Relaxed surfaces of Y4BeI5 (C2/m)

Miller indices refer to the conventional cell with roughly a = 19.0 Å, b = 4.1 Å, c = 8.8 Å, beta = 103.0°. A slab's termination, or an adsorbate's site, needn't be the most stable one. Unless it was free, the lattice is the bulk crystal's, which may come from another functional.

A (100) slab (2 Be, 10 I and 8 Y atoms), relaxed in r2SCAN:
20
Lattice="4.0873 0 0 0 8.78 0 0 0 31.1052" pbc="T T F"
I 0 0.079 7.636
I 0 4.428 7.642
Y 2.044 6.642 8.32
I 2.044 2.274 10.845
Y 0 4.815 10.892
Be 2.044 6.643 10.927
Y 0 8.488 10.888
Y 2.044 6.696 13.565
I 0 0.192 14.011
I 0 4.389 14.141
I 2.044 6.79 16.965
I 2.044 2.208 17.094
Y 0 4.483 17.541
Y 2.044 2.691 20.217
Be 0 4.536 20.178
Y 2.044 6.364 20.213
I 0 0.126 20.26
Y 0 4.537 22.785
I 2.044 2.32 23.469
I 2.044 6.752 23.463

A (001) slab (4 Be, 20 I and 16 Y atoms), relaxed in r2SCAN:
40
Lattice="8.1746 0 0 2.0436 9.5525 0 0 0 32.4191" pbc="T T F"
I 8.174 0.88 7.837
I 2.041 4.445 8.935
I 6.134 4.447 8.936
Y 1.93 1.538 10.179
Y 6.244 1.537 10.18
I 4.085 7.83 10.449
I 8.178 7.824 10.453
Y 4.087 4.512 11.243
Y 8.175 4.52 11.292
Be 4.088 1.939 11.889
Be 8.174 1.969 11.989
Y 6.13 8.924 12.544
Y 2.045 8.94 12.591
I 2.055 5.619 13.382
I 6.12 5.614 13.384
Y 2.063 2.369 13.724
Y 6.111 2.367 13.725
I 4.1 8.981 14.885
I 8.162 8.978 14.882
I 4.087 2.936 16.209
I 8.175 2.928 16.21
I 2.03 6.436 17.534
I 6.144 6.44 17.537
Y 2.024 3.496 18.695
Y 6.151 3.497 18.694
I 2.032 0.245 19.037
I 6.142 0.251 19.035
Y 4.086 6.478 19.828
Y 8.176 6.493 19.875
Be 4.087 3.896 20.43
Be 8.174 3.926 20.53
Y 4.087 1.345 21.127
Y 8.175 1.353 21.176
I 2.046 7.587 21.97
I 6.128 7.593 21.966
Y 2.157 4.326 22.24
Y 6.017 4.328 22.24
I 2.046 1.419 23.484
I 6.128 1.418 23.484
I 4.088 4.984 24.582

A (11-2) slab (4 Be, 20 I and 16 Y atoms), relaxed in r2SCAN:
40
Lattice="9.7687 0 0 3.6218 11.4365 0 0 0 24.7618" pbc="T T F"
I 5.323 7.813 6.843
I 9.413 9.524 7.31
I 3.921 1.797 7.668
I 7.706 3.753 7.685
I 1.794 5.642 7.851
Y 6.018 10.534 7.933
Y 7.212 0.742 7.978
Y 12.45 8.858 7.952
Be 13.282 11.329 7.962
Y 10.563 2.564 8.319
Y 0.01 0.035 10.551
I 4.867 4.53 10.798
I 8.559 6.512 10.808
Y 3.327 1.785 10.89
Y 8.092 3.453 10.864
I 6.551 10.131 10.883
I 6.547 0.704 10.959
Be 0.841 2.657 10.957
Y 1.662 5.198 11.046
I 2.682 8.307 10.956
Y 0.903 2.755 13.715
Be 1.724 5.295 13.805
I 5.787 7.248 13.802
I 13.274 11.081 13.806
Y 4.242 4.499 13.897
Y 9.007 6.167 13.872
I 9.405 9.258 13.879
I 3.775 1.44 13.953
I 7.467 3.422 13.963
Y 2.555 7.917 14.211
Y 1.771 5.388 16.443
Y 5.122 7.21 16.783
Be 2.674 8.06 16.8
Y 9.938 8.855 16.829
Y 3.505 10.53 16.81
I 0.771 2.311 16.911
I 4.627 4.199 17.076
I 8.413 6.155 17.094
I 6.543 9.864 17.451
I 7.011 0.139 17.919

A (110) slab (3 Be, 15 I and 12 Y atoms), relaxed in r2SCAN:
30
Lattice="8.78 0 0 -2.1269 9.5344 0 0 0 28.615" pbc="T T F"
I 5.322 6.82 7.011
I 7.038 2.833 8.572
Y 4.732 9.244 8.739
Y 6.57 6.256 9.741
I 2.207 8.713 10.252
Be 6.552 8.785 10.422
Y -0.082 1.771 11.007
I 0.136 5.12 11.442
I 4.375 5.135 11.491
Y 4.825 8.241 12.316
Y -0.331 8.255 12.358
I 2.297 1.774 12.93
I 6.481 1.893 13.091
Y 6.613 5.222 13.689
I 2.263 7.782 14.307
Be 6.653 7.782 14.307
Y 0.04 0.808 14.926
I 0.172 4.137 15.524
I 4.356 4.256 15.685
Y -0.299 7.323 16.299
Y 4.858 7.309 16.257
I 2.279 0.895 17.124
I 6.518 0.91 17.173
Y 6.735 4.259 17.608
Be 6.754 6.779 18.193
I 2.32 6.851 18.363
Y -2.044 9.308 18.874
Y -0.205 6.32 19.876
I -0.385 3.197 20.043
I -0.796 8.744 21.604

A (11-1) slab (6 Be, 30 I and 24 Y atoms), relaxed in r2SCAN:
60
Lattice="9.7687 0 0 -4.2353 18.5622 0 0 0 26.3583" pbc="T T F"
I 5.172 7.881 7.168
I -1.656 16.892 7.483
I 4.515 14.747 7.796
I -0.389 9.34 8.212
I 2.365 18.387 8.458
Y 2.633 8.647 8.636
Y 5.436 17.519 8.822
Y 5.952 10.098 9.126
Y 3.262 0.575 9.347
Be 3.471 10.847 9.498
Be 0.734 1.322 9.591
Y 1.026 11.632 9.819
Y 8.045 2.115 9.879
I 4.783 3.25 9.877
I -2.184 12.664 9.884
I 8.571 5.09 10.426
Y 1.635 3.718 10.622
Y 4.382 13.247 10.58
I 1.494 14.536 10.699
I 2.628 6.802 11.069
I 5.425 16.197 11.589
I 6.555 8.681 11.732
Y 3.64 10.085 11.966
Y 0.879 0.716 12.116
I -0.438 17.906 12.072
I 0.423 10.558 12.613
I 7.419 1.23 12.753
Y 4.198 2.296 12.949
Y 6.964 11.581 12.854
Be 1.71 3.09 13.179
Be 4.477 12.371 13.179
Y -0.778 3.884 13.409
Y 1.99 13.162 13.504
I 5.77 4.951 13.606
I -1.238 14.185 13.745
Y 2.541 5.465 14.242
I -0.377 6.837 14.286
Y 5.314 14.657 14.392
I 2.399 16.061 14.626
I 3.528 8.546 14.77
I -3.443 17.94 15.29
Y 1.786 2.462 15.736
I -2.309 10.207 15.659
Y 4.571 11.495 15.779
I 4.618 1.091 15.932
I 8.406 2.93 16.482
Y 5.144 4.065 16.479
I 1.369 12.079 16.474
Y -1.841 13.11 16.54
Be 2.687 4.858 16.768
Be 5.482 13.896 16.86
Y 0.158 5.606 17.012
Y 3.002 14.644 17.232
Y 3.518 7.223 17.537
Y -3.448 16.096 17.722
I 6.588 6.356 17.901
I -0.426 15.402 18.146
I 4.439 9.995 18.562
I 0.841 7.85 18.876
I 3.782 16.862 19.191

A (11-1) slab (3 Be, 15 I and 12 Y atoms), relaxed in r2SCAN with the first 10 atoms held:
30
Lattice="9.6847 0 0 -2.7907 9.3616 0 0 0 25.7056" pbc="T T F"
I 1.235 3.394 11.336
Y 0.803 0.266 11.455
I -1.61 6.418 11.961
Y 8.002 3.012 12.276
Be 7.96 0.378 12.526
Y 5.127 7.106 12.777
I 5.054 3.699 13.092
Y 5.432 0.49 13.598
I 2.209 6.724 13.717
I 2.255 0.567 14.37
I 2.553 2.463 6.696
I -0.094 6.003 7.651
Y -0.313 9.119 8.061
Y 0.165 2.532 8.628
Be -2.661 9.3 8.913
I 6.881 3.28 9.22
Y 6.94 6.735 9.163
I 3.984 6.377 9.844
Y 7.305 0.131 10.052
I 4.109 0.231 10.573
I -0.571 3.827 15.122
Y 8.717 0.687 15.229
I 6.295 6.822 15.774
Y 6.166 3.429 15.905
Be 6.103 0.842 16.085
Y 3.341 7.563 16.414
Y 3.646 0.968 17.034
I 3.572 4.138 17.362
I 0.662 0.961 17.964
I 1.206 7.689 18.508

A (401) slab (3 Be, 15 I and 12 Y atoms), relaxed in r2SCAN with the first 17 atoms held:
30
Lattice="4.0873 0 0 2.0436 21.7784 0 0 0 30.4305" pbc="T T F"
Y 4.087 3.693 12.245
Y 2.044 11.058 12.804
I 4.087 13.394 13.244
I 2.044 6 13.338
I 2.044 20.385 13.432
Y 2.044 0.943 13.872
Y 4.087 8.307 14.431
Be 2.044 9.969 15.215
I 4.087 17.149 15.159
I 4.087 2.788 15.272
Y 4.087 11.63 15.999
Y 2.044 18.994 16.558
I 4.087 21.33 16.999
I 2.044 13.937 17.092
I 4.087 6.543 17.186
Y 2.044 8.88 17.627
Y 4.087 16.244 18.186
I 4.087 1.517 7.517
Y 2.044 3.174 9.114
I 4.087 5.466 9.47
I 4.087 20.044 9.629
Y 4.087 0.32 10.605
I 4.087 9.323 11.291
Be 2.044 2.047 11.476
Be 2.044 17.903 18.931
I 4.087 10.611 19.15
Y 4.087 19.404 19.621
I 4.087 14.562 21.021
Y 2.044 16.867 21.294
I 4.087 18.721 22.766
